Relaxed structures: Cmcm ScSi(111) on Im-3m W(110)

1 cell of ScSi(111) on 4 of W(110), with [10-1] along [1-1-1]; the film is strained by +4.3% and −2.4% in the plane and +0.1% along its normal. The learned potential PET-MAD placed the film on the substrate, for up to three pairs of terminations. DFT then relaxed up to 6 Å on each side of the interface, with the rest of the substrate held and the rest of the film rigid, and the same atoms of each slab alone.

The interface (10 Sc, 10 Si and 24 W atoms), relaxed in r2SCAN+rVV10:
44
Lattice="5.4713 0 0 -1.8238 5.1584 0 0 0 38.4" pbc="T T F"
W 0.913 1.292 7.017
W 3.648 1.292 7.017
W 0.001 3.872 7.017
W 2.737 3.872 7.017
W 0.001 0.001 9.168
W 2.737 0.001 9.168
W -0.911 2.58 9.168
W 1.825 2.58 9.168
W 0.912 1.29 11.397
W 3.648 1.29 11.397
W 0 3.869 11.397
W 2.736 3.869 11.397
W -0.91 2.576 13.637
W 1.826 2.575 13.636
W -1.822 5.155 13.635
W 0.914 5.156 13.636
W 0.917 1.286 15.861
W 3.649 1.281 15.884
W 0.005 3.864 15.883
W 2.739 3.861 15.86
W 3.649 5.15 18.039
W -0.894 2.59 18.146
W 1.834 2.571 18.062
W 0.912 5.133 18.16
Si 0.882 1.267 20.034
Si 2.821 3.853 20.055
Sc 3.64 1.315 20.482
Sc 0.082 3.84 20.785
Si 3.225 0.481 22.861
Sc 0.499 1.078 22.887
Sc 2.926 3.253 23.308
Si 0.155 3.743 23.585
Si -1.173 4.936 25.325
Sc 3.384 0.351 25.48
Sc 0.406 2.457 26.075
Si 3.138 3.03 26.23
Si 1.871 4.233 27.906
Sc -0.888 4.8 28.084
Sc 3.468 1.742 28.66
Si 0.696 2.346 28.787
Si -0.57 3.453 30.619
Sc 2.159 4.108 30.627
Sc 0.974 1.072 31.143
Si 3.626 1.618 31.451

The strained slab of Cmcm ScSi(111) alone (10 Sc and 10 Si atoms), relaxed in r2SCAN+rVV10:
20
Lattice="5.4713 0 0 -1.8238 5.1584 0 0 0 25.6" pbc="T T F"
Si 0.284 1.122 7.118
Sc 2.948 1.667 7.416
Sc -0.068 3.8 7.938
Si 2.65 4.444 7.919
Si 3.202 0.412 9.779
Sc 0.427 0.997 9.902
Sc 2.963 3.121 10.477
Si 0.203 3.665 10.657
Si -1.08 4.863 12.346
Sc 3.478 0.279 12.501
Sc 0.499 2.385 13.095
Si 3.232 2.957 13.251
Si 1.965 4.161 14.927
Sc -0.794 4.728 15.104
Sc 3.562 1.67 15.681
Si 0.79 2.273 15.807
Si -0.476 3.381 17.64
Sc 2.253 4.035 17.648
Sc 1.068 1 18.163
Si 3.72 1.545 18.471
